Relaxed structures from a DFT study of monolayer BN on a polar monolayer of α-In2Se3-type In2Te3; √3×√3 on 1×1 cells, rotated by 30°, the polar layer strained to fit

They can include metastable forms, forms that only their symmetry keeps from distorting, and reference structures, such as a clean host or a free molecule. Many lattices were held, and may come from another functional.

A free-standing sheet (2 In and 3 Te atoms), relaxed in r2SCAN+rVV10 with the lattice free:
5
Lattice="3.7448 -2.1621 0 3.7448 2.1621 0 0 0 22" pbc="T T F"
Te 0 0 7.323
In 2.497 0 8.685
Te 2.497 0 11.405
In 4.993 0 13.207
Te 0 0 14.672

A free-standing sheet (2 In and 3 Te atoms), relaxed in r2SCAN+rVV10:
5
Lattice="3.7468 -2.1632 0 3.7468 2.1632 0 0 0 22" pbc="T T F"
Te 0 0 7.327
In 2.498 0 8.688
Te 2.498 0 11.408
In 4.996 0 13.209
Te 0 0 14.674

A free-standing sheet (2 In and 3 Te atoms), relaxed in rev-vdW-DF2 with the lattice free:
5
Lattice="3.7648 -2.1736 0 3.7648 2.1736 0 0 0 22" pbc="T T F"
Te 0 0 7.288
In 2.51 0 8.672
Te 2.51 0 11.42
In 5.02 0 13.22
Te 0 0 14.705

A free-standing sheet (2 In and 3 Te atoms), relaxed in rev-vdW-DF2:
5
Lattice="3.7631 -2.1726 0 3.7631 2.1726 0 0 0 22" pbc="T T F"
Te 0 0 7.29
In 2.509 0 8.675
Te 2.509 0 11.424
In 5.017 0 13.223
Te 0 0 14.71

A free-standing sheet (3 B, 2 In, 3 N and 3 Te atoms), loosely relaxed in rev-vdW-DF2:
11
Lattice="3.7631 -2.1726 0 3.7631 2.1726 0 0 0 25" pbc="T T F"
Te 5.017 0 7.005
In 0 0 8.39
Te 0 0 11.139
In 2.509 0 12.939
Te 5.017 0 14.427
N 2.509 -1.448 18.008
B 0 0 18.006
B 2.509 0 18.006
B 5.017 0 18.005
N 1.254 0.724 18.008
N 3.763 0.724 18.008

A free-standing sheet (3 B, 2 In, 3 N and 3 Te atoms), loosely relaxed in rev-vdW-DF2:
11
Lattice="3.7631 -2.1726 0 3.7631 2.1726 0 0 0 25" pbc="T T F"
Te 5.017 0 6.993
In 0 0 8.378
Te 0 0 11.128
In 2.509 0 12.927
Te 5.017 0 14.418
B 1.254 -0.724 18.013
B 3.763 -0.724 18.013
N 0 0 18.005
N 2.509 0 18.004
N 5.017 0 18.038
B 2.509 1.449 18.013

A free-standing sheet (3 B, 2 In, 3 N and 3 Te atoms), relaxed in r2SCAN+rVV10:
11
Lattice="3.7468 -2.1632 0 3.7468 2.1632 0 0 0 25" pbc="T T F"
Te 4.996 0 7.008
In 0 0 8.369
Te 0 0 11.09
In 2.498 0 12.891
Te 4.996 0 14.359
B 2.498 -1.442 17.973
N 1.249 -0.721 17.975
N 3.747 -0.721 17.975
B 1.249 0.721 17.973
B 3.747 0.721 17.973
N 2.498 1.442 17.975

A free-standing sheet (3 B, 2 In, 3 N and 3 Te atoms), loosely relaxed in rev-vdW-DF2:
11
Lattice="3.7631 -2.1726 0 3.7631 2.1726 0 0 0 25" pbc="T T F"
Te 2.509 0 6.995
In 0 0 8.482
Te 5.017 0 10.281
In 5.017 0 13.03
Te 2.509 0 14.416
N 2.509 -1.449 18.016
B 0 0 18.015
B 2.509 0 18.013
B 5.017 0 18.015
N 1.254 0.724 18.016
N 3.763 0.724 18.016

A free-standing sheet (3 B, 2 In, 3 N and 3 Te atoms), loosely relaxed in rev-vdW-DF2:
11
Lattice="3.7631 -2.1726 0 3.7631 2.1726 0 0 0 25" pbc="T T F"
Te 2.509 0 6.973
In 0 0 8.459
Te 5.017 0 10.259
In 5.017 0 13.008
Te 2.509 0 14.396
B 1.255 -0.724 18.031
B 3.763 -0.724 18.031
N 0 0 18.022
N 5.017 0 18.021
B 2.509 1.448 18.031
N 2.509 0 18.056

A free-standing sheet (3 B, 2 In, 3 N and 3 Te atoms), relaxed in r2SCAN+rVV10:
11
Lattice="3.7468 -2.1632 0 3.7468 2.1632 0 0 0 25" pbc="T T F"
Te 2.498 0 7
In 0 0 8.466
Te 4.996 0 10.267
In 4.996 0 12.988
Te 2.498 0 14.35
B 2.498 -1.442 17.979
N 1.249 -0.721 17.982
N 3.747 -0.721 17.982
B 1.249 0.721 17.979
B 3.747 0.721 17.979
N 2.498 1.442 17.982

A free-standing sheet (3 B, 2 In, 3 N and 3 Te atoms), relaxed in rev-vdW-DF2:
11
Lattice="3.7631 -2.1726 0 3.7631 2.1726 0 0 0 25" pbc="T T F"
Te 5.017 0 7.001
In 0 0 8.386
Te 0 0 11.135
In 2.509 0 12.934
Te 5.017 0 14.423
B 2.509 -1.448 17.985
N 1.254 -0.724 17.987
N 3.763 -0.724 17.987
B 1.254 0.724 17.985
B 3.763 0.724 17.985
N 2.509 1.448 17.987

A free-standing sheet (3 B, 2 In, 3 N and 3 Te atoms), relaxed in rev-vdW-DF2:
11
Lattice="3.7631 -2.1726 0 3.7631 2.1726 0 0 0 25" pbc="T T F"
Te 2.509 0 6.99
In 0 0 8.476
Te 5.017 0 10.276
In 5.017 0 13.025
Te 2.509 0 14.412
B 2.509 -1.448 17.994
N 1.254 -0.724 17.996
N 3.763 -0.724 17.996
B 1.254 0.724 17.994
B 3.763 0.724 17.994
N 2.509 1.449 17.996

A free-standing sheet (2 In and 3 Te atoms), relaxed in optB86b-vdW with the lattice free:
5
Lattice="3.7553 -2.1681 0 3.7553 2.1681 0 0 0 22" pbc="T T F"
Te 0 0 7.288
In 2.504 0 8.675
Te 2.504 0 11.42
In 5.007 0 13.218
Te 0 0 14.705

A free-standing sheet (2 In and 3 Te atoms), relaxed in optB86b-vdW:
5
Lattice="3.7653 -2.1739 0 3.7653 2.1739 0 0 0 22" pbc="T T F"
Te 0 0 7.298
In 2.51 0 8.679
Te 2.51 0 11.424
In 5.02 0 13.22
Te 0 0 14.702

A free-standing sheet (3 B, 2 In, 3 N and 3 Te atoms), relaxed in optB86b-vdW:
11
Lattice="3.7653 -2.1739 0 3.7653 2.1739 0 0 0 25" pbc="T T F"
Te 5.02 0 7.016
In 0 0 8.397
Te 0 0 11.144
In 2.51 0 12.938
Te 5.02 0 14.422
B 2.51 -1.449 17.971
N 1.255 -0.724 17.973
N 3.765 -0.725 17.973
B 1.255 0.725 17.971
B 3.765 0.725 17.971
N 2.51 1.449 17.973

A free-standing sheet (3 B, 2 In, 3 N and 3 Te atoms), relaxed in optB86b-vdW:
11
Lattice="3.7653 -2.1739 0 3.7653 2.1739 0 0 0 25" pbc="T T F"
Te 2.51 0 7.006
In 0 0 8.488
Te 5.02 0 10.283
In 5.02 0 13.029
Te 2.51 0 14.411
B 2.51 -1.449 17.98
N 1.255 -0.725 17.982
N 3.765 -0.725 17.982
B 1.255 0.725 17.98
B 3.765 0.725 17.98
N 2.51 1.449 17.982
